Relaxed surfaces of CaPdIn (Pnma)

Miller indices refer to the conventional cell with roughly a = 7.3 Å, b = 4.4 Å, c = 8.4 Å. A slab's termination, or an adsorbate's site, needn't be the most stable one. Unless it was free, the lattice is the bulk crystal's, which may come from another functional.

A (101) slab (8 Ca, 8 In and 8 Pd atoms), relaxed in RPBE:
24
Lattice="4.4725 0 0 0 11.4451 0 0 0 24.7229" pbc="T T F"
Ca 3.354 10.953 7.593
Pd 1.118 8.7 7.689
Ca 1.118 5.539 7.92
In 3.354 2.94 8.225
Pd 1.118 1.317 8.883
In 3.354 7.842 9.004
Pd 3.354 5.22 10.014
In 1.118 10.186 10.029
In 1.118 3.566 10.724
Ca 3.354 1.053 11.167
Ca 1.118 7.038 11.527
Pd 3.354 9.274 11.52
Pd 1.118 2.171 13.203
Ca 3.354 4.407 13.195
Ca 1.118 10.392 13.556
In 3.354 7.879 13.999
In 3.354 1.259 14.694
Pd 1.118 6.225 14.709
In 1.118 3.603 15.718
Pd 3.354 10.128 15.84
In 1.118 8.505 16.498
Ca 3.354 5.906 16.803
Pd 3.354 2.745 17.034
Ca 1.118 0.492 17.13

A (101) slab with H added as an adsorbate (16 Ca, 1 H, 16 In and 16 Pd atoms), relaxed in RPBE with the first 30 atoms held:
49
Lattice="8.9449 0 0 0 11.4451 0 0 0 24.7229" pbc="T T F"
Ca 3.354 10.953 6.343
Ca 7.827 10.953 6.343
Pd 1.118 8.7 6.439
Pd 5.591 8.7 6.439
Ca 1.118 5.539 6.67
Ca 5.591 5.539 6.67
In 3.354 2.94 6.975
In 7.827 2.94 6.975
Pd 1.118 1.317 7.633
Pd 5.591 1.317 7.633
In 3.354 7.842 7.754
In 7.827 7.842 7.754
Pd 3.354 5.22 8.764
Pd 7.827 5.22 8.764
In 1.118 10.186 8.779
In 5.591 10.186 8.779
In 1.118 3.566 9.474
In 5.591 3.566 9.474
Ca 3.354 1.053 9.917
Ca 7.827 1.053 9.917
Ca 1.118 7.038 10.277
Ca 5.591 7.038 10.277
Pd 3.354 9.274 10.27
Pd 7.827 9.274 10.27
Ca 3.354 4.407 11.945
Ca 7.827 4.407 11.945
Pd 1.118 2.171 11.953
Pd 5.591 2.171 11.953
Ca 1.118 10.392 12.306
Ca 5.591 10.392 12.306
In 3.354 7.863 12.711
In 7.827 7.914 12.751
In 3.354 1.253 13.391
Pd 1.113 6.264 13.442
Pd 5.596 6.264 13.442
In 7.827 1.248 13.474
In 1.158 3.646 14.443
In 5.551 3.646 14.443
Pd 3.354 10.094 14.499
Pd 7.827 10.156 14.632
In 1.101 8.536 15.239
In 5.607 8.536 15.24
Ca 3.354 5.943 15.513
Ca 7.827 5.92 15.524
Pd 7.827 2.795 15.715
Pd 3.354 2.671 15.818
Ca 1.232 0.528 15.939
Ca 5.477 0.528 15.939
H 3.357 1.417 17.018

A (101) slab with H added as an adsorbate (16 Ca, 1 H, 16 In and 16 Pd atoms), relaxed in RPBE with the first 30 atoms held:
49
Lattice="8.9449 0 0 0 11.4451 0 0 0 24.7229" pbc="T T F"
Ca 3.354 10.953 6.343
Ca 7.827 10.953 6.343
Pd 1.118 8.7 6.439
Pd 5.591 8.7 6.439
Ca 1.118 5.539 6.67
Ca 5.591 5.539 6.67
In 3.354 2.94 6.975
In 7.827 2.94 6.975
Pd 1.118 1.317 7.633
Pd 5.591 1.317 7.633
In 3.354 7.842 7.754
In 7.827 7.842 7.754
Pd 3.354 5.22 8.764
Pd 7.827 5.22 8.764
In 1.118 10.186 8.779
In 5.591 10.186 8.779
In 1.118 3.566 9.474
In 5.591 3.566 9.474
Ca 3.354 1.053 9.917
Ca 7.827 1.053 9.917
Ca 1.118 7.038 10.277
Ca 5.591 7.038 10.277
Pd 3.354 9.274 10.27
Pd 7.827 9.274 10.27
Ca 3.354 4.407 11.945
Ca 7.827 4.407 11.945
Pd 1.118 2.171 11.953
Pd 5.591 2.171 11.953
Ca 1.118 10.392 12.306
Ca 5.591 10.392 12.306
In 7.827 7.865 12.729
In 3.354 7.966 12.797
In 3.354 1.255 13.426
Pd 1.119 6.188 13.429
Pd 5.59 6.188 13.429
In 7.827 1.248 13.473
In 1.1 3.586 14.46
In 5.609 3.586 14.46
Pd 7.827 10.117 14.56
Pd 3.354 10.103 14.811
In 1.08 8.457 15.184
In 5.629 8.457 15.184
Ca 3.354 5.905 15.527
Ca 7.827 5.87 15.526
Pd 7.827 2.726 15.811
Pd 3.354 2.81 15.763
Ca 1.155 0.471 15.907
Ca 5.554 0.471 15.907
H 3.354 10.942 16.317

A (101) slab with H added as an adsorbate (16 Ca, 1 H, 16 In and 16 Pd atoms), relaxed in RPBE with the first 30 atoms held:
49
Lattice="8.9449 0 0 0 11.4451 0 0 0 24.7229" pbc="T T F"
Ca 3.354 10.953 6.343
Ca 7.827 10.953 6.343
Pd 1.118 8.7 6.439
Pd 5.591 8.7 6.439
Ca 1.118 5.539 6.67
Ca 5.591 5.539 6.67
In 3.354 2.94 6.975
In 7.827 2.94 6.975
Pd 1.118 1.317 7.633
Pd 5.591 1.317 7.633
In 3.354 7.842 7.754
In 7.827 7.842 7.754
Pd 3.354 5.22 8.764
Pd 7.827 5.22 8.764
In 1.118 10.186 8.779
In 5.591 10.186 8.779
In 1.118 3.566 9.474
In 5.591 3.566 9.474
Ca 3.354 1.053 9.917
Ca 7.827 1.053 9.917
Ca 1.118 7.038 10.277
Ca 5.591 7.038 10.277
Pd 3.354 9.274 10.27
Pd 7.827 9.274 10.27
Ca 3.354 4.407 11.945
Ca 7.827 4.407 11.945
Pd 1.118 2.171 11.953
Pd 5.591 2.171 11.953
Ca 1.118 10.392 12.306
Ca 5.591 10.392 12.306
In 3.365 7.873 12.751
In 7.816 7.873 12.751
Pd 1.118 6.201 13.279
In 3.371 1.264 13.443
In 7.81 1.264 13.443
Pd 5.591 6.243 13.509
In 1.118 3.598 14.407
In 5.591 3.65 14.485
Pd 3.375 10.143 14.582
Pd 7.806 10.143 14.582
In 1.118 8.623 15.113
In 5.591 8.508 15.236
Ca 3.216 5.952 15.549
Ca 7.965 5.952 15.549
Pd 3.34 2.78 15.772
Pd 7.841 2.78 15.772
Ca 1.118 0.529 15.857
Ca 5.591 0.51 15.862
H 1.118 7.041 16.326

A (210) slab (12 Ca, 12 In and 12 Pd atoms), relaxed in RPBE:
36
Lattice="8.6694 0 0 0 11.6552 0 0 0 22.4117" pbc="T T F"
Pd 3.16 2.849 7.851
Ca 1.588 5.465 7.889
Pd 1.174 8.677 7.851
Ca 2.747 11.293 7.889
In 0.479 2.174 8.167
In 3.856 8.002 8.167
In 4.972 4.923 8.374
In 8.032 10.751 8.374
Ca 5.863 1.716 8.92
Ca 7.141 7.543 8.92
Pd 7.617 4.343 9.131
Pd 5.387 10.17 9.131
Pd 1.092 0.389 10.409
Pd 3.243 6.216 10.409
Ca 2.758 3.098 10.694
Ca 1.577 8.925 10.694
In 0.542 5.679 11.06
In 3.793 11.506 11.06
In 8.128 2.544 11.352
In 4.876 8.371 11.352
Ca 5.911 5.125 11.718
Ca 7.093 10.953 11.718
Pd 5.427 2.006 12.003
Pd 7.577 7.834 12.003
Pd 1.052 3.88 13.281
Pd 3.283 9.708 13.281
Ca 1.528 0.679 13.492
Ca 2.806 6.507 13.492
In 3.698 3.3 14.038
In 0.637 9.127 14.038
In 4.814 0.221 14.245
In 8.191 6.049 14.245
Ca 7.081 2.758 14.523
Ca 5.923 8.585 14.523
Pd 5.509 5.374 14.56
Pd 7.495 11.201 14.56

A (210) slab with H added as an adsorbate (12 Ca, 1 H, 12 In and 12 Pd atoms), relaxed in RPBE with the first 20 atoms held:
37
Lattice="8.6694 0 0 0 11.6552 0 0 0 22.4117" pbc="T T F"
Pd 3.16 2.849 6.601
Ca 1.588 5.465 6.639
Pd 1.174 8.677 6.601
Ca 2.747 11.293 6.639
In 0.479 2.174 6.917
In 3.856 8.002 6.917
In 4.972 4.923 7.124
In 8.032 10.751 7.124
Ca 5.863 1.716 7.67
Ca 7.141 7.543 7.67
Pd 7.617 4.343 7.881
Pd 5.387 10.17 7.881
Pd 1.092 0.389 9.159
Pd 3.243 6.216 9.159
Ca 2.758 3.098 9.444
Ca 1.577 8.925 9.444
In 0.542 5.679 9.81
In 3.793 11.506 9.81
In 8.128 2.544 10.102
In 4.876 8.371 10.102
Ca 5.9 5.115 10.477
Ca 7.079 10.95 10.472
Pd 5.437 1.995 10.73
Pd 7.549 7.813 10.767
Pd 1.101 3.848 12.006
Pd 3.246 9.734 11.998
Ca 1.529 0.662 12.246
Ca 2.81 6.525 12.336
In 3.759 3.274 12.771
In 0.587 9.103 12.754
In 8.167 5.977 12.935
In 4.806 0.213 13.012
Ca 7.105 2.734 13.268
Ca 5.838 8.558 13.328
Pd 7.488 11.193 13.316
Pd 5.464 5.437 13.372
H 4.485 6.761 14.007
